Relaxed structures from a DFT study of these cases:
- a Si dangling bond (backed by two N and one O) with As in place of the Si near the interface of SiO2 on Si3N4
- a Si dangling bond (backed by two N and one O) near the interface of SiO2 on Si3N4

They can include metastable forms and reference structures, such as a clean host or a free molecule. Learned potentials proposed many of the starting structures, and made any amorphous part.

A periodic cell (AsH10N81O75Si96), relaxed in HSE06:
263
Lattice="11.3 0 0 0 11.3 0 0.0291 0.0511 25.4063" pbc="T T T"
O 6.304 10.15 0.144
Si 6.873 8.633 0.248
Si 3.221 9.733 0.312
O 10.524 10.598 0.315
As 9.596 2.192 0.386
O 9.019 5.902 0.357
N 1.8 6.484 0.356
N 10.722 7.878 0.436
O 5.005 5.923 0.791
N 4.199 8.372 0.816
N 1.684 9.272 0.883
O 11.064 3.011 1.024
Si 1.125 2.066 1.091
Si 6.133 4.797 1.082
N 3.782 11.148 1.093
N 8.29 3.065 1.288
Si 3.479 3.839 1.332
Si 5.512 10.915 1.291
Si 10.015 6.625 1.411
N 6.266 1.042 1.631
O 2.554 2.552 1.683
N 5.09 3.519 1.725
N 9.22 0.799 1.825
N 6.631 7.966 1.831
Si 10.62 11.131 1.885
N 11.212 5.529 2.01
Si 1.532 6.147 1.977
Si 7.781 1.587 2.092
N 0.665 0.896 2.222
N 2.719 4.972 2.344
N 7.13 5.28 2.418
Si 5.037 8.421 2.378
Si 1.31 9.2 2.578
Si 5.521 2.164 2.725
Si 8.053 3.89 2.796
N 5.206 10.059 2.806
N 9.153 7.112 2.897
H 10.278 9.06 2.948
N 10.99 9.774 2.851
Si 3.759 11.027 2.887
Si 7.4 6.922 2.951
N 1.484 7.553 3.086
N 7.08 2.557 3.411
Si 10.985 4.618 3.449
H 3.617 6.901 3.472
N 2.386 10.193 3.514
N 4.308 1.273 3.636
N 0.879 3.427 3.745
N 9.497 3.849 3.737
N 4.407 7.488 3.688
Si 0.703 1.696 3.833
Si 2.382 4.242 3.852
H 9.723 1.871 4.094
N 10.459 1.282 4.45
Si 9.658 6.717 4.531
N 11.163 5.997 4.642
N 6.824 7.373 4.575
N 2.416 5.668 4.735
Si 1.344 6.919 4.728
N 1.957 1.144 4.905
N 3.431 3.525 4.997
Si 3.522 1.862 5.106
N 8.44 5.555 5.108
Si 1.892 10.719 5.1
H 7.415 2.466 5.202
Si 5.243 7.202 5.157
Si 9.031 4.021 5.454
N 0.324 10.411 5.672
Si 10.28 0.306 5.779
N 9.263 7.778 5.842
Si 7.785 6.846 5.917
N 8.062 2.713 5.958
Si 3.309 4.987 5.962
N 4.869 5.662 6.018
N 1.858 7.695 6.216
N 3.069 10.139 6.24
N 8.919 10.678 6.273
H 10.847 5 6.364
H 5.55 10.665 6.424
N 5.063 8.271 6.551
N 4.176 1.53 6.683
N 10.173 4.302 6.653
Si 3.355 8.52 6.796
Si 9.292 9.081 6.891
Si 4.278 11.128 6.97
N 10.729 0.846 7.317
N 2.285 5.166 7.374
Si 5.794 5.268 7.429
N 7.003 6.551 7.391
Si 0.352 10.635 7.378
Si 7.469 2.486 7.548
N 6.064 3.54 7.649
Si 1.835 6.789 7.743
N 7.692 9.158 7.734
Si 7.978 10.892 7.744
Si 6.326 8.131 7.845
N 6.795 0.867 7.914
N 10.757 9.28 7.948
N 1.63 0.204 8.139
Si 4.678 2.543 8.084
Si 10.255 3.792 8.242
N 0.588 3.154 8.27
N 3.17 7.688 8.325
Si 0.532 1.491 8.408
N 8.929 2.712 8.503
Si 1.959 4.06 8.629
N 4.213 10.841 8.697
N 4.909 5.539 8.848
N 3.268 3.084 8.879
N 0.588 6.948 8.94
Si 5.662 0.368 9.231
N 8.876 11.158 9.183
Si 0.241 8.601 9.296
Si 4.303 7.012 9.437
Si 2.592 10.967 9.428
N 5.622 8.143 9.459
Si 9.41 1.454 9.576
N 10.224 4.857 9.586
H 5.281 4.98 9.605
N 5.094 1.855 9.705
N 1.691 9.546 9.86
N 11.089 1.261 9.966
H 9.377 4.831 10.132
N 1.711 4.828 10.161
Si 0.25 5.738 10.2
N 6.468 10.646 10.292
Si 3.564 2.293 10.411
N 2.408 0.991 10.663
Si 8.052 11.178 10.672
Si 5.874 9.135 10.837
N 10.908 8.678 10.888
N 8.443 1.574 10.973
N 3.868 6.489 11.029
H 8.803 7.036 11.038
Si 2.93 5.019 11.346
Si 0.653 0.854 11.366
Si 1.176 9.208 11.458
N 3.67 3.473 11.707
N 11.173 6.25 11.837
Si 9.977 7.535 11.766
O 7.056 8.742 11.915
N 4.48 9.166 11.907
N 8.71 10.756 12.226
Si 3.77 7.633 12.311
N 0.952 10.672 12.268
N 2.043 8.013 12.393
Si 9.086 1.168 12.483
N 10.791 1.589 12.589
O 2.239 5.417 12.774
O 5.604 4.735 12.936
Si 1.159 6.615 12.928
Si 7.445 9.935 12.993
N 6.096 11.058 13.024
Si 4.527 3.531 13.25
N 9.613 8.162 13.317
Si 4.621 10.236 13.305
H 10.182 8.977 13.517
O 3.273 11.115 13.506
O 5.41 2.237 13.585
O 8.043 1.639 13.66
N 4.661 7.051 13.748
Si 1.713 10.744 13.786
Si 6.514 1.143 13.945
Si 6.012 5.96 13.912
O 7.458 6.75 13.889
Si 0.119 1.879 14.129
O 1.175 3.089 14.204
O 0.844 6.886 14.508
Si 8.414 7.94 14.516
O 0.944 0.572 14.611
O 3.595 3.728 14.608
N 7.575 9.441 14.643
O 1.522 9.428 14.672
N 4.857 9.545 14.889
O 10.251 2.137 15.191
Si 4.525 7.918 15.237
O 6.201 5.162 15.321
Si 2.242 3.293 15.419
O 6.4 0.531 15.458
Si 1.539 8.024 15.451
Si 6.291 10.193 15.621
O 3.057 7.631 15.823
O 9.114 7.76 15.958
O 2.42 1.882 16.252
O 5.638 7.399 16.325
O 1.536 4.374 16.454
Si 6.336 5.97 16.71
Si 10.245 1.984 16.791
O 10.509 5.802 16.836
O 0.832 8.244 16.877
O 8.756 1.549 17.167
Si 9.302 6.793 17.235
O 6.156 9.971 17.233
O 0.091 0.965 17.273
O 7.827 6.101 17.332
Si 1.696 0.899 17.377
Si 0.215 4.667 17.393
O 10.583 3.369 17.508
O 1.973 10.579 17.489
O 5.479 5.127 17.746
Si 1.224 9.253 18.097
O 4.688 2.798 18.401
Si 7.979 1.789 18.55
O 7.282 3.251 18.597
Si 5.841 10.773 18.612
O 6.845 0.7 18.707
O 2.27 1.572 18.737
Si 5.81 3.915 18.744
O 9.66 7.515 18.656
O 11.098 9.695 18.732
O 4.389 0.168 18.765
O 0.594 5.076 18.895
Si 3.831 1.643 19.146
O 2.1 8.402 19.192
Si 9.982 8.846 19.544
O 9.054 1.5 19.712
O 8.566 9.578 19.776
O 6.041 9.837 19.925
O 5.749 4.634 20.182
O 3.836 6.565 20.219
Si 0.737 4.968 20.495
Si 2.503 7.472 20.478
O 3.911 2.099 20.692
O 1.835 3.808 20.74
O 1.31 6.439 20.912
Si 7.372 9.842 20.853
Si 4.839 5.614 21.087
O 10.606 8.748 21.051
Si 8.97 0.987 21.242
O 10.647 4.547 21.28
Si 3.128 3.239 21.524
O 7.666 11.323 21.493
O 10.239 0.061 21.611
O 2.868 8.455 21.723
O 8.961 2.403 22.035
O 3.996 4.536 21.963
O 5.79 6.534 21.988
O 7.263 8.711 22.006
Si 10.837 9.956 22.138
Si 10.033 3.556 22.447
O 1.114 10.262 22.371
O 2.65 2.47 22.838
Si 6.808 7.408 22.877
O 11.273 2.702 23.008
Si 2.184 9.207 22.969
O 8.092 6.494 23.275
O 10.125 9.463 23.498
Si 1.394 2.962 23.694
O 9.312 4.326 23.684
O 1.447 4.639 23.753
O 1.272 8.15 23.8
O 3.678 6.551 24.016
O 3.216 9.829 24.066
Si 8.33 5.376 24.434
N 6.118 7.79 24.397
Si 2.539 5.516 24.591
O 1.447 1.921 24.931
O 6.928 4.767 25.019
Si 4.711 7.17 25.141
Si 9.964 9.279 25.091
O 3.344 4.243 25.191
Si 1.077 7.999 25.392
O 8.446 8.9 25.363

A periodic cell (AsH10N81O75Si96, charge -1, net moment 1 μB), relaxed in HSE06:
263
Lattice="11.3 0 0 0 11.3 0 0.0291 0.0511 25.4063" pbc="T T T"
As 9.665 2.485 0.148
Si 6.841 8.601 0.25
O 6.319 10.129 0.157
O 9.083 5.847 0.332
N 1.778 6.491 0.348
Si 3.223 9.73 0.314
O 10.274 10.63 0.449
N 10.702 7.899 0.451
O 5.018 5.891 0.735
N 4.173 8.352 0.834
O 11.176 3.224 0.879
N 1.666 9.293 0.857
Si 1.03 2.075 1.069
Si 6.124 4.761 1.064
N 3.799 11.14 1.08
Si 3.438 3.78 1.324
Si 5.537 10.921 1.295
N 8.456 2.825 1.42
Si 10.015 6.625 1.416
N 6.277 1.052 1.602
O 2.498 2.498 1.66
N 5.065 3.497 1.692
N 6.609 7.916 1.826
N 11.224 5.575 2.039
Si 1.547 6.15 1.975
Si 10.404 11.11 2.04
N 0.431 0.998 2.244
Si 7.836 1.391 2.226
N 2.718 4.951 2.327
N 7.157 5.213 2.376
Si 5.037 8.421 2.386
N 8.907 0.235 2.588
Si 1.319 9.21 2.564
Si 5.545 2.158 2.696
Si 8.07 3.797 2.783
N 5.212 10.057 2.802
Si 7.39 6.86 2.936
N 9.131 7.078 2.898
N 11.038 9.747 2.887
Si 3.772 11.039 2.874
N 1.539 7.559 3.079
H 10.328 9.056 3.086
N 7.056 2.539 3.434
Si 10.98 4.646 3.456
H 3.527 7.04 3.506
N 2.384 10.228 3.49
N 4.305 1.281 3.62
N 9.5 3.893 3.733
N 4.401 7.498 3.699
N 0.876 3.469 3.763
Si 2.381 4.257 3.848
H 9.692 1.213 3.852
Si 0.626 1.753 3.855
Si 9.642 6.709 4.54
N 10.419 1.405 4.568
N 6.81 7.316 4.565
N 2.42 5.683 4.735
N 11.165 6.032 4.658
Si 1.346 6.934 4.72
N 1.929 1.171 4.892
N 3.426 3.534 4.996
Si 3.509 1.868 5.081
Si 1.875 10.747 5.077
H 7.405 2.469 5.191
N 8.459 5.54 5.159
Si 5.233 7.191 5.156
Si 9.05 3.984 5.435
N 0.328 10.409 5.695
Si 10.287 0.324 5.807
N 9.234 7.791 5.839
Si 7.775 6.83 5.922
N 8.036 2.724 5.966
Si 3.302 4.988 5.959
N 4.857 5.664 6.037
N 1.863 7.704 6.216
N 3.065 10.154 6.221
H 10.886 4.948 6.336
N 8.926 10.688 6.294
H 5.55 10.676 6.426
N 5.062 8.275 6.548
N 10.21 4.253 6.631
N 4.164 1.538 6.676
Si 3.353 8.536 6.784
Si 9.283 9.086 6.89
Si 4.272 11.138 6.956
N 10.733 0.838 7.354
N 2.278 5.171 7.378
Si 5.786 5.271 7.438
N 6.991 6.557 7.404
Si 0.358 10.628 7.39
Si 7.465 2.496 7.546
N 6.056 3.545 7.67
Si 1.837 6.797 7.737
N 7.684 9.167 7.746
Si 7.977 10.897 7.746
Si 6.32 8.139 7.841
N 6.793 0.872 7.923
N 10.753 9.276 7.962
Si 4.673 2.542 8.077
N 1.637 0.199 8.153
Si 10.262 3.784 8.228
N 0.596 3.147 8.294
N 3.169 7.701 8.323
Si 0.543 1.484 8.425
N 8.928 2.716 8.51
Si 1.961 4.064 8.631
N 4.215 10.84 8.692
N 3.269 3.088 8.884
N 4.899 5.545 8.859
N 0.599 6.952 8.95
Si 5.661 0.369 9.226
N 8.871 11.161 9.192
Si 0.243 8.601 9.301
Si 4.297 7.023 9.434
Si 2.603 10.963 9.433
N 5.616 8.151 9.463
Si 9.414 1.455 9.574
N 10.23 4.86 9.573
H 5.271 4.988 9.617
N 5.09 1.852 9.706
N 1.697 9.545 9.874
N 11.092 1.257 9.982
H 9.372 4.846 10.102
N 1.713 4.829 10.169
Si 0.252 5.738 10.196
N 6.46 10.656 10.306
Si 3.567 2.295 10.41
N 2.414 0.99 10.675
Si 8.047 11.186 10.673
Si 5.869 9.141 10.836
N 10.912 8.678 10.899
N 8.448 1.578 10.98
N 3.866 6.497 11.033
H 8.804 7.036 11.052
Si 2.933 5.024 11.346
Si 0.661 0.851 11.37
Si 1.179 9.207 11.466
N 3.681 3.479 11.707
N 11.175 6.246 11.842
Si 9.983 7.534 11.772
O 7.046 8.741 11.922
N 4.475 9.171 11.915
N 8.706 10.754 12.228
Si 3.77 7.636 12.314
N 0.957 10.67 12.281
N 2.045 8.014 12.407
Si 9.091 1.163 12.485
N 10.792 1.579 12.599
O 2.244 5.418 12.78
O 5.624 4.741 12.934
Si 1.161 6.613 12.932
Si 7.441 9.935 12.993
N 6.093 11.059 13.036
Si 4.545 3.535 13.239
N 9.622 8.164 13.325
Si 4.617 10.239 13.31
H 10.181 8.988 13.513
O 3.272 11.122 13.527
O 5.431 2.245 13.58
O 8.057 1.628 13.676
N 4.667 7.051 13.753
Si 1.71 10.742 13.799
Si 6.022 5.965 13.914
O 7.468 6.755 13.899
Si 6.522 1.142 13.95
Si 0.131 1.876 14.127
O 1.224 3.055 14.158
O 0.846 6.883 14.515
Si 8.422 7.947 14.524
O 0.926 0.556 14.632
O 3.622 3.729 14.606
N 7.576 9.444 14.646
O 1.53 9.425 14.684
N 4.855 9.542 14.893
O 10.289 2.2 15.202
Si 4.528 7.915 15.241
O 6.213 5.164 15.322
Si 2.261 3.283 15.393
O 6.398 0.532 15.465
Si 1.542 8.02 15.458
Si 6.29 10.193 15.62
O 3.06 7.624 15.829
O 9.117 7.772 15.971
O 2.426 1.882 16.247
O 5.639 7.396 16.331
O 1.533 4.374 16.397
Si 6.344 5.97 16.713
Si 10.264 2.013 16.798
O 10.508 5.803 16.829
O 0.835 8.245 16.885
O 8.765 1.588 17.143
Si 9.309 6.8 17.246
O 6.153 9.963 17.23
O 0.094 0.974 17.274
O 7.834 6.107 17.338
Si 1.7 0.903 17.377
Si 0.241 4.682 17.368
O 10.616 3.383 17.54
O 1.967 10.581 17.494
O 5.49 5.12 17.746
Si 1.23 9.252 18.109
O 4.694 2.801 18.413
Si 7.99 1.79 18.536
O 7.292 3.25 18.608
Si 5.843 10.778 18.602
O 6.852 0.703 18.667
O 2.276 1.577 18.734
O 9.674 7.51 18.671
O 4.393 0.174 18.756
Si 5.819 3.915 18.754
O 0.694 5.116 18.837
O 11.109 9.681 18.763
Si 3.835 1.645 19.155
O 2.124 8.405 19.188
Si 9.985 8.84 19.577
O 9.074 1.465 19.677
O 8.561 9.566 19.778
O 6.042 9.851 19.917
O 5.762 4.639 20.185
O 3.839 6.553 20.216
Si 0.784 4.971 20.442
Si 2.517 7.473 20.479
O 3.919 2.085 20.703
O 1.885 3.819 20.698
O 1.316 6.445 20.896
Si 7.368 9.851 20.854
O 10.676 4.522 21.15
Si 4.844 5.611 21.096
O 10.584 8.752 21.093
Si 8.983 0.988 21.223
Si 3.137 3.233 21.536
O 7.67 11.34 21.472
O 10.244 0.063 21.61
O 2.876 8.452 21.723
O 8.967 2.423 21.973
O 4.018 4.522 21.971
O 5.787 6.55 21.976
O 7.235 8.737 22.012
Si 10.84 9.969 22.178
Si 10.046 3.586 22.355
O 1.126 10.261 22.36
O 2.629 2.468 22.836
O 11.269 2.727 22.949
Si 6.769 7.44 22.894
Si 2.185 9.199 22.974
O 8.05 6.557 23.32
O 9.307 4.476 23.467
O 10.156 9.535 23.563
Si 1.368 2.946 23.705
O 1.426 4.629 23.734
O 1.256 8.149 23.789
O 3.643 6.532 24.009
O 3.227 9.811 24.061
Si 8.35 5.385 24.407
N 6.043 7.812 24.384
Si 2.502 5.502 24.595
O 1.396 1.854 24.906
O 6.998 4.688 25.033
Si 4.668 7.16 25.139
Si 9.9 9.298 25.149
O 3.297 4.22 25.188
O 8.403 8.773 25.276
Si 1.05 8.012 25.387

A periodic cell (AsH10N81O75Si96, charge -2), relaxed in HSE06:
263
Lattice="11.3 0 0 0 11.3 0 0.0291 0.0511 25.4063" pbc="T T T"
Si 6.837 8.613 0.248
O 6.287 10.137 0.169
N 1.743 6.499 0.345
Si 3.218 9.736 0.315
O 9 5.949 0.414
O 10.252 10.686 0.431
N 10.689 7.945 0.475
O 11.094 3.343 0.776
O 4.997 5.907 0.76
N 4.155 8.357 0.84
N 1.655 9.311 0.847
Si 0.895 2.174 1.007
Si 6.099 4.758 1.073
N 3.782 11.153 1.079
Si 3.389 3.788 1.328
Si 5.521 10.938 1.306
Si 9.982 6.671 1.443
N 8.397 2.859 1.47
N 6.251 1.071 1.617
O 2.386 2.548 1.629
N 5.011 3.506 1.723
N 6.601 7.947 1.839
Si 1.516 6.173 1.976
Si 10.361 11.157 2.019
N 11.195 5.621 2.067
N 0.341 1.084 2.207
Si 7.818 1.418 2.223
N 2.69 4.98 2.336
N 7.094 5.236 2.428
Si 5.021 8.436 2.384
Si 1.287 9.236 2.549
N 8.865 0.24 2.597
Si 5.517 2.174 2.709
Si 8.011 3.822 2.814
N 5.179 10.072 2.814
Si 7.366 6.881 2.945
N 9.107 7.114 2.942
N 11.016 9.8 2.874
Si 3.741 11.056 2.865
N 1.509 7.591 3.082
H 10.301 9.117 3.086
N 7.016 2.545 3.477
Si 10.94 4.678 3.463
H 3.552 6.985 3.492
N 2.348 10.257 3.48
N 4.261 1.296 3.62
N 4.381 7.513 3.704
H 9.651 1.2 3.848
Si 0.576 1.786 3.824
N 0.835 3.502 3.776
N 9.463 3.926 3.753
Si 2.343 4.283 3.848
N 10.382 1.415 4.562
Si 9.617 6.729 4.566
N 6.792 7.342 4.59
N 2.395 5.709 4.741
N 11.141 6.058 4.687
Si 1.32 6.961 4.715
N 1.88 1.196 4.882
N 3.387 3.552 4.998
Si 3.464 1.886 5.068
Si 1.84 10.771 5.061
H 7.396 2.48 5.189
N 8.441 5.558 5.208
Si 5.213 7.211 5.159
Si 9.031 3.998 5.448
N 0.301 10.42 5.698
Si 10.264 0.342 5.805
Si 7.75 6.851 5.943
N 9.212 7.807 5.872
N 8.021 2.733 5.979
Si 3.276 5.004 5.955
N 4.831 5.682 6.045
N 1.838 7.723 6.224
N 3.035 10.174 6.214
H 10.879 4.942 6.34
N 8.907 10.704 6.308
H 5.529 10.698 6.412
N 10.204 4.247 6.639
N 5.034 8.297 6.557
N 4.131 1.554 6.671
Si 3.324 8.556 6.783
Si 9.259 9.103 6.907
Si 4.247 11.154 6.94
N 10.713 0.853 7.359
N 2.254 5.182 7.382
Si 5.76 5.287 7.441
N 6.959 6.578 7.425
Si 0.336 10.641 7.388
Si 7.445 2.51 7.55
N 6.034 3.559 7.676
Si 1.817 6.809 7.734
Si 6.289 8.16 7.846
N 7.656 9.188 7.764
Si 7.955 10.915 7.75
N 6.771 0.884 7.927
N 10.734 9.296 7.98
Si 4.651 2.55 8.067
N 1.615 0.206 8.161
Si 10.245 3.79 8.236
N 0.578 3.153 8.318
N 3.146 7.713 8.328
Si 0.522 1.491 8.433
N 8.905 2.729 8.531
Si 1.945 4.073 8.632
N 4.198 10.848 8.681
N 3.251 3.096 8.884
N 4.871 5.553 8.863
N 0.584 6.962 8.959
Si 5.64 0.374 9.222
N 8.844 11.18 9.203
Si 0.233 8.612 9.306
Si 4.273 7.032 9.435
Si 2.591 10.969 9.429
N 5.588 8.165 9.471
Si 9.394 1.467 9.592
N 10.219 4.865 9.584
H 5.246 4.996 9.619
N 5.072 1.857 9.701
N 1.692 9.551 9.88
N 11.075 1.257 9.996
H 9.35 4.885 10.093
N 1.703 4.835 10.176
Si 0.243 5.744 10.2
N 6.433 10.668 10.319
Si 3.554 2.299 10.403
N 2.405 0.992 10.678
Si 8.022 11.194 10.682
Si 5.851 9.147 10.843
N 10.913 8.684 10.91
N 8.435 1.581 11.008
N 3.858 6.496 11.038
H 8.803 7.05 11.057
Si 2.928 5.023 11.348
Si 0.657 0.842 11.374
Si 1.185 9.204 11.471
N 3.689 3.482 11.7
N 11.168 6.248 11.848
Si 9.984 7.54 11.778
O 7.032 8.734 11.922
N 4.465 9.168 11.934
N 8.693 10.74 12.227
Si 3.77 7.626 12.323
N 0.971 10.664 12.292
N 2.043 8.004 12.412
Si 9.088 1.141 12.501
N 10.785 1.553 12.613
O 2.238 5.409 12.785
O 5.656 4.732 12.91
Si 1.157 6.606 12.935
Si 7.436 9.916 13.001
N 6.091 11.04 13.058
Si 4.578 3.525 13.216
N 9.627 8.169 13.332
Si 4.613 10.224 13.335
H 10.181 8.998 13.515
O 5.465 2.235 13.563
O 3.274 11.117 13.562
O 8.074 1.588 13.717
N 4.683 7.029 13.75
Si 1.712 10.722 13.817
Si 6.045 5.95 13.902
O 7.487 6.749 13.894
Si 6.529 1.119 13.972
Si 0.151 1.847 14.128
O 1.312 2.958 14.079
O 0.844 6.87 14.518
Si 8.436 7.938 14.535
O 3.666 3.712 14.588
O 0.89 0.504 14.659
O 1.556 9.396 14.691
N 7.579 9.428 14.656
N 4.858 9.51 14.91
O 10.362 2.263 15.222
Si 4.542 7.877 15.248
Si 2.301 3.232 15.344
O 6.248 5.135 15.3
O 6.386 0.507 15.486
Si 1.557 7.992 15.466
Si 6.29 10.164 15.641
O 3.073 7.576 15.824
O 9.137 7.753 15.976
O 2.46 1.846 16.226
O 1.533 4.331 16.293
O 5.65 7.343 16.332
Si 6.372 5.92 16.705
Si 10.314 2.02 16.815
O 10.529 5.765 16.797
O 0.865 8.216 16.897
O 8.806 1.588 17.11
Si 9.342 6.765 17.242
O 6.161 9.905 17.244
O 0.135 0.964 17.277
Si 0.295 4.665 17.32
O 7.863 6.074 17.326
Si 1.742 0.876 17.374
O 1.997 10.552 17.486
O 10.677 3.372 17.585
O 5.538 5.037 17.722
Si 1.278 9.219 18.123
O 4.753 2.736 18.437
Si 8.031 1.725 18.515
O 6.884 0.644 18.619
O 7.343 3.188 18.626
Si 5.886 10.71 18.638
O 2.337 1.539 18.725
O 0.877 5.136 18.725
O 9.733 7.456 18.664
O 4.436 0.107 18.81
Si 5.872 3.86 18.767
O 11.158 9.632 18.783
Si 3.888 1.589 19.185
O 2.204 8.384 19.18
O 9.124 1.331 19.617
Si 10.037 8.778 19.596
O 8.604 9.479 19.787
O 6.106 9.784 19.945
O 5.819 4.616 20.175
O 3.92 6.536 20.236
Si 0.893 4.935 20.333
Si 2.587 7.444 20.479
O 2.011 3.808 20.618
O 3.97 2.028 20.731
O 1.379 6.409 20.844
O 10.762 4.425 20.903
Si 7.432 9.751 20.899
Si 4.922 5.583 21.119
O 10.638 8.695 21.108
Si 9.034 0.922 21.188
Si 3.199 3.21 21.538
O 7.732 11.261 21.472
O 10.303 11.313 21.569
O 2.909 8.42 21.73
O 9.016 2.39 21.85
O 4.094 4.484 21.977
O 5.867 6.495 22.007
O 7.334 8.629 22.047
Si 10.098 3.584 22.173
Si 10.886 9.934 22.178
O 1.171 10.237 22.338
O 2.647 2.48 22.835
O 11.319 2.742 22.8
Si 6.865 7.328 22.982
Si 2.213 9.175 22.977
O 9.379 4.608 23.129
O 8.051 6.433 23.518
O 10.192 9.541 23.565
Si 1.35 2.967 23.658
O 1.435 4.651 23.694
O 1.259 8.146 23.786
O 3.633 6.546 24.016
O 3.24 9.805 24.062
N 6.033 7.83 24.389
Si 8.504 5.105 24.516
Si 2.486 5.518 24.592
O 1.327 1.895 24.868
O 6.954 4.632 25.075
Si 4.672 7.164 25.145
O 3.279 4.243 25.194
Si 9.893 9.338 25.151
O 8.388 8.846 25.261
As 9.452 2.952 25.389
Si 1.029 8.026 25.386
